Relaxed structures from a DFT study of gaseous Al(CH2Ph)Cl2; name: (benzyl)dichloroaluminium

They can include metastable forms and fragments. An ion may have rearranged or come apart. Learned potentials proposed many of the starting structures.

The neutral form of Al(CH2Ph)Cl2 (1 Al, 7 C, 2 Cl and 7 H atoms, singlet), relaxed in ωB97X-D3(BJ):
17
pbc="F F F"
Al 1.363 -1.298 -1.909
C -0.831 -0.796 0.629
C -1.925 0.033 0.882
C -1.777 1.421 0.858
C -0.526 1.972 0.575
C 0.568 1.143 0.322
C 0.437 -0.255 0.355
C 1.605 -1.154 0.004
H -0.958 -1.884 0.647
H -2.9 -0.411 1.099
H -2.634 2.07 1.056
H -0.398 3.058 0.551
H 1.544 1.585 0.098
H 1.527 -2.129 0.507
H 2.564 -0.687 0.269
Cl 2.21 0.096 -3.209
Cl 0.13 -2.764 -2.732

The cation of Al(CH2Ph)Cl2 (1 Al, 7 C, 2 Cl and 7 H atoms, charge +1, doublet), relaxed in ωB97X-D3(BJ):
17
pbc="F F F"
Al 1.807 -1.518 -1.196
C -0.974 -0.749 0.534
C -2.083 0.025 0.284
C -1.931 1.401 -0.008
C -0.65 2 -0.05
C 0.469 1.241 0.197
C 0.343 -0.159 0.517
C 1.504 -0.962 0.754
H -1.074 -1.815 0.757
H -3.082 -0.418 0.311
H -2.818 2.01 -0.209
H -0.556 3.065 -0.277
H 1.467 1.689 0.167
H 1.349 -1.926 1.259
H 2.434 -0.432 1.003
Cl 2.978 -0.238 -2.279
Cl 0.817 -3.216 -1.763

The anion of Al(CH2Ph)Cl2 (1 Al, 7 C, 2 Cl and 7 H atoms, charge -1, doublet), relaxed in ωB97X-D3(BJ):
17
pbc="F F F"
Al -1.503 -1.93 -1.724
C -0.73 0.42 1.198
C 0.178 0.625 2.239
C 1.55 0.686 1.981
C 1.994 0.528 0.663
C 1.084 0.323 -0.374
C -0.304 0.27 -0.136
C -1.271 0.011 -1.238
H -1.802 0.37 1.417
H -0.191 0.737 3.264
H 2.265 0.847 2.795
H 3.066 0.56 0.44
H 1.447 0.179 -1.396
H -2.27 0.409 -0.999
H -0.936 0.475 -2.182
Cl 0.415 -2.595 -2.59
Cl -2.993 -1.914 -3.359

The neutral form of Al(CH2Ph)Cl (1 Al, 7 C, 1 Cl and 7 H atoms, doublet), relaxed in ωB97X-D3(BJ):
16
pbc="F F F"
Al -0.68 -2.956 -0.215
C 0.926 0.021 0.614
C 1.542 1.104 -0.013
C 0.817 1.925 -0.879
C -0.532 1.65 -1.114
C -1.148 0.566 -0.487
C -0.433 -0.261 0.396
C -1.087 -1.464 1.028
H 1.506 -0.621 1.285
H 2.6 1.308 0.178
H 1.3 2.774 -1.37
H -1.111 2.285 -1.79
H -2.207 0.361 -0.674
H -0.639 -1.706 2.005
H -2.169 -1.321 1.155
Cl 1.315 -3.665 -0.117

The cation of Al(CH2Ph)Cl (1 Al, 7 C, 1 Cl and 7 H atoms, charge +1, singlet), relaxed in ωB97X-D3(BJ):
16
pbc="F F F"
Al 0.289 -2.181 0.224
C 0.811 -0.123 0.619
C 1.554 0.845 -0.086
C 0.885 1.72 -0.929
C -0.512 1.638 -1.055
C -1.256 0.681 -0.364
C -0.611 -0.204 0.509
C -1.234 -1.458 1.118
H 1.316 -0.668 1.45
H 2.637 0.908 0.046
H 1.441 2.473 -1.493
H -1.03 2.333 -1.722
H -2.339 0.619 -0.496
H -1.196 -1.463 2.217
H -2.25 -1.673 0.767
Cl 1.494 -3.446 -0.805

The anion of Al(CH2Ph)Cl (1 Al, 7 C, 1 Cl and 7 H atoms, charge -1, singlet), relaxed in ωB97X-D3(BJ):
16
pbc="F F F"
Al -0.086 3.162 -0.247
C -0.897 -0.316 0.57
C -0.333 -1.378 1.275
C 0.922 -1.889 0.922
C 1.605 -1.302 -0.147
C 1.041 -0.238 -0.853
C -0.233 0.28 -0.527
C -0.789 1.455 -1.232
H -1.867 0.087 0.873
H -0.882 -1.813 2.118
H 1.363 -2.722 1.478
H 2.593 -1.677 -0.437
H 1.592 0.211 -1.686
H -0.435 1.509 -2.274
H -1.889 1.483 -1.202
Cl -1.706 3.148 1.368
